Relaxed structures from a DFT study of Cu on Ga's site next to a vacancy of As in GaAs (F-43m)

They can include metastable forms and reference structures, such as a clean host or a free molecule. Learned potentials proposed many of the starting structures, and made any amorphous part.

A periodic cell (As127CuGa127, charge +1), relaxed in DD-r2SCAN (8.6% exact exchange):
255
Lattice="-11.3151 11.3151 11.3151 11.3151 -11.3151 11.3151 11.3151 11.3151 -11.3151" pbc="T T T"
Cu 11.071 11.072 -11.071
Ga 11.361 8.517 -8.517
Ga 8.516 11.361 -8.517
As 7.074 7.074 -7.074
As 12.724 7.072 -7.071
As 9.904 9.905 -7.097
As 7.071 12.725 -7.071
Ga 5.662 5.663 -5.662
Ga 11.318 5.659 -5.658
Ga 16.963 5.659 -5.659
Ga 8.497 8.498 -5.675
Ga 14.139 8.476 -5.655
Ga 5.658 11.318 -5.658
Ga 11.302 11.303 -5.662
Ga 8.476 14.139 -5.655
Ga 5.659 16.964 -5.659
As 7.072 4.245 -4.244
As 12.728 4.242 -4.242
As 18.375 4.24 -4.24
As 4.244 7.072 -4.244
As 9.898 7.075 -4.25
As 15.555 7.068 -4.238
As 7.074 9.899 -4.25
As 12.725 9.897 -4.245
As 4.242 12.728 -4.242
As 9.896 12.726 -4.245
As 7.068 15.556 -4.238
As 4.24 18.376 -4.24
Ga 5.703 2.814 -2.814
Ga 11.323 2.827 -2.826
Ga 16.968 2.818 -2.817
Ga 2.813 5.704 -2.814
Ga 8.495 5.66 -2.831
Ga 14.142 5.652 -2.826
Ga 5.66 8.496 -2.831
Ga 11.314 8.483 -2.832
Ga 2.826 11.323 -2.826
Ga 8.483 11.314 -2.832
Ga 5.652 14.143 -2.826
Ga 2.817 16.968 -2.817
As 7.106 1.412 -1.412
As 12.732 1.412 -1.411
As 18.381 1.408 -1.408
As 9.907 4.247 -1.416
As 15.554 4.24 -1.412
As 4.257 4.257 -1.439
As 1.412 7.107 -1.412
As 7.079 7.079 -1.421
As 12.728 7.071 -1.416
As 4.246 9.908 -1.416
As 9.899 9.899 -1.418
As 1.411 12.732 -1.411
As 7.07 12.729 -1.416
As 4.239 15.555 -1.412
As 1.408 18.382 -1.408
Ga 5.695 0.012 -0.012
Ga 11.32 -0.001 0.002
Ga 16.977 -0.012 0.013
Ga 8.509 2.839 0.01
Ga 14.147 2.822 0.005
Ga 0.012 5.696 -0.012
Ga 5.687 5.687 0.02
Ga 11.321 5.66 0.002
Ga 16.958 5.657 0.006
Ga 2.839 8.509 0.01
Ga 8.492 8.492 0.005
Ga 14.14 8.485 -0.005
Ga -0.002 11.321 0.002
Ga 5.659 11.322 0.002
Ga 11.313 11.314 -0.006
Ga 2.822 14.148 0.005
Ga 8.485 14.14 -0.005
Ga -0.013 16.978 0.013
Ga 5.656 16.958 0.006
Ga 19.77 2.782 0.068
Ga 2.781 19.771 0.068
Ga 3.11 3.111 0.329
As 1.412 -1.371 1.371
As 7.067 -1.42 1.42
As 12.732 -1.416 1.416
As 18.412 -1.41 1.411
As -1.371 1.413 1.371
As 9.905 1.41 1.417
As 15.56 1.411 1.419
As 7.079 4.243 1.42
As 12.729 4.239 1.413
As 18.366 4.255 1.421
As -1.42 7.068 1.42
As 4.242 7.079 1.42
As 9.901 7.072 1.415
As 15.549 7.076 1.415
As 1.41 9.906 1.417
As 7.071 9.902 1.415
As 12.725 9.898 1.409
As -1.416 12.733 1.416
As 4.239 12.73 1.413
As 9.898 12.726 1.409
As 7.076 15.549 1.415
As 1.41 15.56 1.419
As -1.411 18.412 1.411
As 4.254 18.367 1.421
As 4.263 1.359 1.465
As 1.358 4.264 1.465
Ga 5.646 -2.836 2.836
Ga 11.31 -2.823 2.823
Ga 16.99 -2.817 2.818
Ga 8.487 0 2.827
Ga 14.146 -0.001 2.832
Ga 11.319 2.825 2.83
Ga 16.97 2.824 2.839
Ga -2.836 5.647 2.836
Ga 14.146 5.65 2.826
Ga 8.493 5.663 2.837
Ga -0.001 8.487 2.827
Ga 5.662 8.493 2.837
Ga 11.314 8.488 2.828
Ga -2.823 11.31 2.823
Ga 2.825 11.32 2.83
Ga 8.487 11.315 2.828
Ga -0.002 14.147 2.832
Ga 5.649 14.147 2.825
Ga -2.818 16.99 2.818
Ga 2.824 16.971 2.839
Ga 2.781 -0.067 2.859
Ga -0.068 2.782 2.859
Ga 5.684 2.839 2.863
Ga 2.838 5.685 2.863
As 7.07 -4.245 4.245
As 12.736 -4.236 4.236
As 9.899 -1.413 4.243
As 15.565 -1.416 4.241
As 1.408 1.408 4.248
As 12.731 1.414 4.244
As 9.9 4.234 4.239
As 15.553 4.241 4.247
As -4.245 7.071 4.245
As 7.07 7.07 4.244
As 12.718 7.057 4.235
As -1.414 9.9 4.243
As 4.234 9.901 4.239
As 9.895 9.895 4.248
As -4.236 12.736 4.236
As 1.413 12.732 4.244
As 7.057 12.719 4.235
As -1.417 15.565 4.241
As 4.24 15.553 4.247
As 4.254 -1.421 4.264
As 7.08 1.404 4.258
As 4.24 4.24 4.254
As -1.421 4.255 4.264
As 1.403 7.081 4.258
Ga 11.294 -5.628 5.628
Ga 14.153 8.452 5.631
Ga -5.628 11.295 5.628
Ga 8.452 14.154 5.631
Ga 8.478 -2.822 5.652
Ga 14.146 -2.819 5.655
Ga 5.656 -0.006 5.672
Ga 11.312 0.007 5.655
Ga 2.817 2.818 5.662
Ga 8.489 2.832 5.666
Ga 14.141 2.828 5.663
Ga 11.309 5.643 5.659
Ga -0.006 5.657 5.672
Ga 5.659 5.659 5.666
Ga -2.822 8.478 5.652
Ga 2.831 8.49 5.666
Ga 8.479 8.479 5.669
Ga 0.006 11.313 5.655
Ga 5.643 11.31 5.659
Ga -2.82 14.146 5.655
Ga 2.827 14.142 5.663
As 12.754 -7.058 7.058
As 9.895 -4.236 7.073
As 7.076 -1.414 7.081
As 12.73 -1.407 7.068
As 4.239 1.412 7.075
As 9.901 1.415 7.076
As 1.412 4.24 7.075
As 7.068 4.238 7.075
As 12.727 4.24 7.075
As -1.415 7.076 7.081
As 4.238 7.068 7.075
As 9.894 7.051 7.06
As -4.236 9.895 7.073
As 1.414 9.902 7.076
As 7.051 9.895 7.06
As 12.673 9.85 7.052
As -1.408 12.731 7.068
As 4.239 12.727 7.075
As 9.85 12.674 7.051
As -7.058 12.754 7.058
Ga 10.986 -8.204 8.205
Ga -8.205 10.987 8.205
Ga 8.452 -5.63 8.476
Ga 5.649 -2.825 8.484
Ga 11.305 -2.806 8.476
Ga 2.822 -0.005 8.483
Ga 8.485 0.005 8.49
Ga -0.006 2.822 8.483
Ga 5.652 2.827 8.488
Ga 11.309 2.833 8.493
Ga -2.826 5.65 8.484
Ga 2.826 5.652 8.488
Ga 8.476 5.655 8.491
Ga -5.631 8.452 8.476
Ga 0.004 8.485 8.49
Ga 5.655 8.476 8.491
Ga 11.247 8.456 8.534
Ga 8.455 11.248 8.534
Ga -2.807 11.306 8.476
Ga 2.832 11.31 8.493
As 7.057 -4.234 9.911
As 4.239 -1.413 9.901
As 9.898 -1.409 9.905
As 1.411 1.412 9.898
As 7.07 1.417 9.902
As -1.414 4.239 9.901
As 4.242 4.242 9.902
As 9.896 4.245 9.905
As -4.235 7.057 9.911
As 1.416 7.071 9.902
As 7.071 7.072 9.906
As -1.41 9.898 9.905
As 4.245 9.897 9.905
As 9.944 9.944 9.902
As 9.85 -7.051 9.956
As -7.052 9.85 9.956
Ga 8.487 -2.828 11.316
Ga 5.659 -0.002 11.309
Ga 2.826 2.827 11.307
Ga 8.483 2.832 11.316
Ga -0.003 5.66 11.309
Ga 5.658 5.659 11.312
Ga -2.828 8.488 11.315
Ga 2.831 8.483 11.316
Ga 8.516 8.517 11.269
As 7.071 -1.415 12.729
As 4.246 1.416 12.722
As 1.415 4.247 12.722
As 7.074 4.25 12.732
As -1.416 7.072 12.729
As 4.25 7.075 12.732
Ga 5.662 -2.837 14.137
Ga 2.839 -0.009 14.121
Ga -0.01 2.839 14.121
Ga 5.66 2.831 14.134
Ga -2.838 5.663 14.137
Ga 2.831 5.66 14.134
As 1.412 1.412 15.524
As 4.242 -1.42 15.551
As -1.42 4.243 15.551
As 4.244 4.245 15.558
Ga 0.012 0.012 16.935
Ga 2.813 2.814 16.927

A periodic cell (As127CuGa127, charge -1), relaxed in DD-r2SCAN (8.6% exact exchange):
255
Lattice="-11.3151 11.3151 11.3151 11.3151 -11.3151 11.3151 11.3151 11.3151 -11.3151" pbc="T T T"
As 9.897 12.726 -9.892
Ga 11.305 8.494 -8.474
Ga 8.485 11.309 -8.466
As 7.07 7.072 -7.064
As 12.74 7.082 -7.075
As 9.887 9.893 -7.043
As 7.063 12.669 -7.008
Ga 8.49 14.132 -5.654
Ga 8.44 8.501 -5.615
Ga 5.662 16.964 -5.646
Ga 5.677 11.207 -5.544
As 12.745 4.247 -4.239
As 4.264 7.067 -4.176
As 9.943 7.118 -4.249
As 4.254 12.704 -4.222
As 9.887 12.717 -4.242
As 7.074 15.546 -4.236
As 7.028 9.733 -4.05
Ga 8.723 5.447 -3.04
Ga 5.627 2.833 -2.799
Ga 16.975 2.827 -2.826
Ga 14.153 5.67 -2.816
Ga 11.337 8.547 -2.78
Ga 2.861 11.269 -2.813
Ga 8.511 11.261 -2.809
Ga 5.674 14.119 -2.808
Ga 2.829 16.965 -2.829
Ga 5.734 8.125 -2.436
As 1.423 1.434 -1.414
As 7.07 1.422 -1.414
As 12.74 1.411 -1.404
As 9.943 4.238 -1.368
As 15.564 4.24 -1.409
As 4.264 4.31 -1.419
As 1.419 7.073 -1.413
As 12.741 7.077 -1.409
As 4.271 9.856 -1.382
As 9.862 9.85 -1.399
As 1.428 12.709 -1.414
As 7.075 12.695 -1.407
As 4.243 15.55 -1.416
Ga 5.734 6.051 -0.361
Ga 0.005 0.01 0
Ga 5.654 0.006 -0.003
Ga 11.305 0.012 0.008
Ga 14.16 2.823 0.015
Ga 19.798 2.824 0.007
Ga 2.851 2.869 -0.011
Ga 8.44 2.871 0.015
Ga 16.974 5.651 0.015
Ga 2.808 8.514 0.028
Ga 5.664 11.292 0.046
Ga 11.286 11.278 -0.047
Ga 2.824 14.142 0.003
Ga 8.486 14.116 -0.005
Ga 5.658 16.963 -0.002
Ga 2.822 19.802 0.002
Ga 11.337 5.706 0.061
Cu 8.672 8.68 0.194
As 7.028 4.436 1.247
As 1.412 -1.407 1.42
As 7.075 -1.407 1.41
As 12.727 -1.409 1.422
As 18.39 -1.419 1.422
As 4.252 1.441 1.399
As 9.887 1.443 1.407
As 15.568 1.398 1.428
As 12.747 4.23 1.42
As 18.381 4.221 1.437
As 1.415 4.254 1.406
As 4.271 7.104 1.37
As 9.862 7.087 1.364
As 1.385 9.916 1.43
As 7.074 9.857 1.371
As 12.714 9.896 1.41
As 4.228 12.736 1.415
As 9.896 12.701 1.406
As 7.071 15.547 1.407
As 1.409 15.563 1.412
As -1.416 18.391 1.417
Ga 5.677 2.942 2.721
Ga 11.32 -2.829 2.839
Ga 16.969 -2.832 2.835
Ga 2.837 0.02 2.819
Ga 8.485 0.02 2.823
Ga 14.152 -0.01 2.849
Ga 0.004 2.835 2.823
Ga 11.317 2.834 2.837
Ga 14.149 5.649 2.842
Ga -2.831 5.654 2.831
Ga 2.861 5.673 2.783
Ga 8.511 5.677 2.775
Ga 11.286 8.439 2.792
Ga -0.01 8.486 2.834
Ga 5.664 8.532 2.806
Ga -2.83 11.315 2.829
Ga 2.824 11.32 2.834
Ga 8.438 11.275 2.789
Ga 0 14.144 2.827
Ga 5.654 14.134 2.828
Ga 2.832 16.971 2.826
Ga 16.979 2.789 2.871
As 4.253 -1.401 4.227
As 9.897 -1.406 4.24
As 1.416 1.42 4.238
As 12.731 1.409 4.249
As 7.063 1.478 4.183
As -1.417 4.24 4.241
As 9.887 4.244 4.231
As 4.254 4.264 4.218
As -4.245 7.068 4.249
As 1.428 7.072 4.223
As 7.075 7.079 4.209
As 12.731 7.072 4.241
As 4.228 9.901 4.25
As 9.896 9.892 4.215
As 1.409 12.735 4.249
As 7.073 12.724 4.237
As -1.413 15.564 4.242
As 4.246 15.56 4.242
As 12.739 -4.243 4.263
As 15.567 -1.43 4.27
As 15.565 4.229 4.257
As -1.423 9.901 4.251
Ga 5.664 0.042 5.618
Ga 2.84 2.842 5.637
Ga 8.49 2.832 5.646
Ga 0.011 5.657 5.644
Ga 5.674 5.678 5.633
Ga 11.314 5.651 5.643
Ga 8.486 8.481 5.63
Ga 5.654 11.314 5.648
Ga 11.299 11.298 5.637
Ga -2.817 14.131 5.645
Ga 0.023 16.966 5.648
Ga 5.66 -5.655 5.656
Ga 16.942 -5.628 5.662
Ga 2.845 -2.814 5.652
Ga 8.482 -2.822 5.653
Ga 14.166 -2.84 5.698
Ga 0.002 0.008 5.663
Ga 11.319 -0.006 5.664
Ga 14.155 2.808 5.671
Ga -2.833 8.483 5.665
Ga 2.824 8.489 5.656
Ga 14.141 8.48 5.658
Ga 0 11.313 5.658
Ga 2.836 14.143 5.657
Ga 8.477 14.137 5.651
As 7.071 -7.073 7.071
As 4.249 -4.238 7.069
As 9.892 -4.241 7.069
As 1.432 -1.409 7.059
As 7.066 -1.392 7.05
As 12.73 -1.423 7.083
As 4.25 1.428 7.058
As 9.898 1.412 7.069
As 1.415 4.24 7.063
As 12.73 4.234 7.069
As 7.074 4.25 7.06
As -7.071 7.07 7.076
As -1.41 7.068 7.068
As 4.243 7.07 7.064
As 9.901 7.072 7.061
As -4.248 9.901 7.078
As 1.409 9.898 7.077
As 7.071 9.893 7.061
As -1.413 12.728 7.078
As 4.246 12.728 7.074
As 9.892 12.718 7.063
As -4.275 15.547 7.061
Ga 8.481 -5.657 8.487
Ga 14.115 -5.686 8.458
Ga 5.659 -2.814 8.48
Ga 11.313 -2.839 8.494
Ga 2.834 0.013 8.478
Ga 8.484 0.002 8.483
Ga -0.001 2.814 8.48
Ga 5.662 2.84 8.477
Ga 11.326 2.815 8.486
Ga -2.823 5.648 8.486
Ga 2.829 5.657 8.479
Ga 8.492 5.657 8.477
Ga -5.66 8.483 8.494
Ga -0.004 8.485 8.49
Ga 5.658 8.484 8.477
Ga 11.313 8.484 8.479
Ga -2.834 11.316 8.493
Ga 2.832 11.312 8.484
Ga 8.48 11.307 8.478
Ga 0.023 14.134 8.48
As 9.892 -7.075 9.903
As 7.067 -4.241 9.903
As 4.245 -1.407 9.899
As 9.894 -1.415 9.899
As 1.416 1.412 9.901
As 7.07 1.42 9.897
As -1.414 4.232 9.901
As 4.244 4.247 9.899
As 9.905 4.239 9.897
As -4.239 7.068 9.902
As 1.413 7.069 9.9
As 7.076 7.073 9.897
As 12.728 7.071 9.898
As -7.078 9.903 9.902
As -1.416 9.903 9.905
As 4.245 9.896 9.901
As 9.905 9.905 9.899
As 7.073 12.723 9.902
Ga 11.313 -5.65 11.305
Ga 2.829 -2.82 11.324
Ga 8.482 -2.827 11.317
Ga 5.656 0.007 11.314
Ga 11.305 0.005 11.315
Ga 2.826 2.829 11.309
Ga 8.482 2.836 11.312
Ga -0.002 5.65 11.313
Ga 5.655 5.665 11.312
Ga 11.311 5.661 11.314
Ga -2.827 8.485 11.32
Ga 2.822 8.488 11.316
Ga 8.488 8.491 11.313
Ga 5.662 11.307 11.319
As 4.245 -4.245 12.737
As 9.894 -4.245 12.729
As 7.067 -1.412 12.732
As 4.238 1.415 12.732
As 9.892 1.422 12.729
As 1.411 4.237 12.731
As 7.067 4.249 12.73
As -7.07 7.072 12.725
As -1.41 7.07 12.734
As 4.237 7.073 12.732
Ga 2.813 -0.012 14.132
Ga -0.016 2.808 14.127
Ga 5.649 2.834 14.143
Ga -2.835 5.649 14.136
Ga 2.82 5.656 14.146
Ga 8.481 5.664 14.145
Ga -5.653 8.49 14.136
Ga 5.656 -2.83 14.151
As -1.423 4.234 15.547
As 4.238 -1.412 15.559
As 1.407 1.407 15.551
As 7.064 1.415 15.559
As 4.237 4.244 15.566
As -4.243 7.073 15.552
Ga 5.649 -0.001 16.978
Ga 2.81 2.824 16.968
Ga -0.019 5.653 16.961
As 1.411 -1.413 18.381
As 4.237 1.422 18.388
As 1.38 4.229 18.373
Ga 2.82 0.002 19.8
Ga -0.019 2.817 19.797

A periodic cell (As127CuGa127, charge +1), relaxed in r2SCAN:
255
Lattice="-11.3357 11.3357 11.3357 11.3357 -11.3357 11.3357 11.3357 11.3357 -11.3357" pbc="T T T"
Cu 11.088 11.089 -11.088
Ga 11.381 8.533 -8.532
Ga 8.532 11.381 -8.532
As 7.087 7.087 -7.087
As 12.747 7.085 -7.085
As 9.922 9.922 -7.11
As 7.085 12.748 -7.085
Ga 5.672 5.673 -5.673
Ga 11.338 5.669 -5.669
Ga 16.994 5.67 -5.669
Ga 8.512 8.513 -5.685
Ga 14.165 8.492 -5.666
Ga 5.668 11.339 -5.669
Ga 11.323 11.323 -5.673
Ga 8.491 14.165 -5.666
Ga 5.669 16.995 -5.669
As 7.085 4.253 -4.252
As 4.252 7.086 -4.252
As 9.916 7.087 -4.258
As 7.087 9.917 -4.258
As 12.748 9.915 -4.253
As 9.914 12.749 -4.253
As 18.409 4.248 -4.248
As 12.751 4.25 -4.25
As 15.583 7.081 -4.246
As 4.249 12.751 -4.25
As 7.081 15.584 -4.246
As 4.248 18.409 -4.248
Ga 5.713 2.819 -2.819
Ga 11.343 2.832 -2.831
Ga 16.999 2.823 -2.822
Ga 2.819 5.714 -2.819
Ga 8.511 5.67 -2.836
Ga 14.168 5.663 -2.831
Ga 5.67 8.511 -2.836
Ga 11.334 8.499 -2.837
Ga 2.831 11.344 -2.831
Ga 8.498 11.335 -2.837
Ga 5.662 14.169 -2.831
Ga 2.822 16.999 -2.822
As 7.119 1.415 -1.415
As 12.755 1.414 -1.414
As 18.415 1.411 -1.41
As 15.583 4.248 -1.414
As 4.264 4.265 -1.442
As 9.926 4.255 -1.418
As 1.414 7.12 -1.415
As 7.091 7.092 -1.424
As 12.751 7.084 -1.419
As 4.254 9.926 -1.418
As 9.917 9.917 -1.42
As 1.414 12.756 -1.414
As 7.083 12.752 -1.419
As 4.247 15.583 -1.414
As 1.41 18.416 -1.41
Ga 5.705 0.012 -0.012
Ga 11.341 -0.001 0.002
Ga 17.008 -0.012 0.013
Ga 8.524 2.844 0.009
Ga 14.173 2.828 0.005
Ga 0.012 5.706 -0.012
Ga 5.696 5.697 0.021
Ga 11.342 5.67 0.002
Ga 16.989 5.667 0.006
Ga 2.844 8.525 0.009
Ga 8.507 8.508 0.005
Ga 14.166 8.501 -0.005
Ga -0.002 11.342 0.002
Ga 5.67 11.342 0.002
Ga 11.334 11.334 -0.006
Ga 2.827 14.174 0.005
Ga 8.5 14.166 -0.005
Ga -0.013 17.009 0.013
Ga 5.666 16.99 0.006
Ga 19.807 2.786 0.067
Ga 2.786 19.808 0.067
Ga 3.112 3.112 0.325
As 1.411 -1.37 1.371
As 7.08 -1.422 1.423
As 12.756 -1.418 1.419
As 18.445 -1.413 1.413
As -1.371 1.411 1.371
As 9.924 1.413 1.419
As 15.588 1.413 1.421
As 12.752 4.247 1.416
As 7.092 4.25 1.422
As 18.4 4.262 1.423
As -1.423 7.08 1.423
As 4.25 7.092 1.422
As 9.919 7.085 1.418
As 15.577 7.089 1.417
As 1.413 9.924 1.419
As 7.084 9.92 1.418
As 12.748 9.916 1.412
As 9.916 12.749 1.412
As -1.419 12.756 1.419
As 4.247 12.753 1.416
As 1.413 15.589 1.421
As 7.088 15.578 1.417
As -1.414 18.446 1.414
As 4.261 18.401 1.423
As 4.27 1.361 1.467
As 1.361 4.271 1.467
Ga 5.657 -2.841 2.841
Ga 11.33 -2.828 2.828
Ga 17.02 -2.823 2.823
Ga 8.502 0 2.832
Ga 14.172 -0.001 2.837
Ga 11.34 2.831 2.835
Ga 17.001 2.83 2.844
Ga -2.842 5.657 2.841
Ga 8.508 5.673 2.842
Ga 14.172 5.66 2.831
Ga -0.001 8.503 2.832
Ga 5.673 8.509 2.842
Ga 11.335 8.504 2.833
Ga -2.829 11.331 2.828
Ga 2.83 11.34 2.835
Ga 8.503 11.336 2.833
Ga -0.001 14.173 2.837
Ga 5.66 14.173 2.831
Ga -2.823 17.021 2.823
Ga 2.829 17.002 2.844
Ga 2.786 -0.067 2.864
Ga -0.068 2.786 2.864
Ga 5.694 2.845 2.868
Ga 2.844 5.694 2.868
As 12.759 -4.244 4.244
As 15.593 -1.419 4.248
As 9.918 4.242 4.247
As 12.742 7.07 4.243
As 4.242 9.919 4.247
As 7.07 12.742 4.243
As -4.244 12.759 4.244
As -1.419 15.594 4.248
As 7.083 -4.252 4.253
As 4.261 -1.423 4.271
As 9.917 -1.416 4.251
As 1.41 1.411 4.256
As 7.093 1.407 4.266
As 12.754 1.416 4.252
As 4.248 4.248 4.262
As 15.581 4.248 4.255
As -1.424 4.262 4.271
As -4.253 7.084 4.253
As 1.406 7.093 4.266
As 7.083 7.083 4.252
As -1.416 9.918 4.251
As 9.913 9.913 4.255
As 1.416 12.755 4.252
As 4.248 15.582 4.255
Ga 11.315 -5.639 5.639
Ga 14.18 8.468 5.642
Ga -5.639 11.315 5.639
Ga 8.468 14.18 5.642
Ga 8.493 -2.827 5.663
Ga 14.171 -2.824 5.666
Ga 5.666 -0.006 5.682
Ga 11.333 0.007 5.665
Ga 2.822 2.823 5.672
Ga 8.504 2.837 5.676
Ga 14.167 2.833 5.673
Ga -0.006 5.667 5.682
Ga 5.669 5.67 5.677
Ga 11.329 5.654 5.669
Ga -2.827 8.494 5.663
Ga 2.837 8.505 5.676
Ga 8.494 8.495 5.679
Ga 0.006 11.334 5.665
Ga 5.653 11.33 5.669
Ga -2.825 14.172 5.666
Ga 2.832 14.167 5.673
As 12.777 -7.071 7.071
As 9.913 -4.243 7.086
As 7.088 -1.417 7.094
As 12.754 -1.409 7.081
As 4.247 1.415 7.088
As 9.919 1.417 7.089
As 1.414 4.248 7.088
As 7.081 4.246 7.088
As 12.75 4.248 7.088
As -1.417 7.089 7.094
As 4.246 7.081 7.088
As 9.912 7.065 7.074
As -4.244 9.913 7.086
As 1.417 9.92 7.089
As 7.065 9.912 7.074
As 12.697 9.869 7.065
As 9.868 12.697 7.065
As -7.071 12.778 7.071
As -1.41 12.754 7.081
As 4.247 12.75 7.088
Ga 11.011 -8.224 8.224
Ga -8.224 11.011 8.224
Ga 8.468 -5.641 8.491
Ga 5.66 -2.831 8.499
Ga 11.326 -2.811 8.491
Ga 2.827 -0.005 8.498
Ga 8.5 0.005 8.505
Ga -0.006 2.828 8.498
Ga 5.662 2.832 8.503
Ga 11.33 2.838 8.508
Ga -2.831 5.66 8.499
Ga 2.831 5.663 8.503
Ga 8.491 5.666 8.506
Ga -5.642 8.468 8.491
Ga 0.004 8.501 8.505
Ga 5.665 8.492 8.506
Ga 11.268 8.472 8.55
Ga -2.812 11.327 8.491
Ga 2.837 11.331 8.508
Ga 8.472 11.269 8.55
As 7.07 -4.243 9.929
As 4.247 -1.416 9.919
As 9.916 -1.411 9.923
As 1.414 1.414 9.916
As 7.083 1.419 9.92
As -1.417 4.247 9.919
As 4.249 4.25 9.92
As 9.914 4.253 9.923
As -4.243 7.07 9.929
As 1.419 7.084 9.92
As 7.085 7.085 9.924
As -1.412 9.916 9.923
As 4.252 9.915 9.923
As 9.965 9.965 9.925
As 9.868 -7.065 9.974
As -7.065 9.869 9.974
Ga 8.503 -2.833 11.336
Ga 5.67 -0.002 11.329
Ga 2.831 2.832 11.328
Ga 8.498 2.837 11.337
Ga -0.003 5.67 11.329
Ga 5.669 5.669 11.333
Ga -2.834 8.504 11.336
Ga 2.837 8.499 11.337
Ga 8.532 8.533 11.29
As 4.254 1.419 12.745
As 1.418 4.255 12.745
As 7.084 -1.418 12.752
As 7.087 4.258 12.755
As -1.418 7.085 12.752
As 4.257 7.087 12.755
Ga 2.844 -0.009 14.147
Ga -0.01 2.844 14.147
Ga 5.673 -2.842 14.163
Ga 5.67 2.836 14.16
Ga -2.843 5.673 14.163
Ga 2.836 5.67 14.16
As 4.25 -1.422 15.579
As 1.414 1.415 15.552
As -1.423 4.25 15.579
As 4.252 4.253 15.586
Ga 0.012 0.012 16.966
Ga 2.819 2.819 16.958
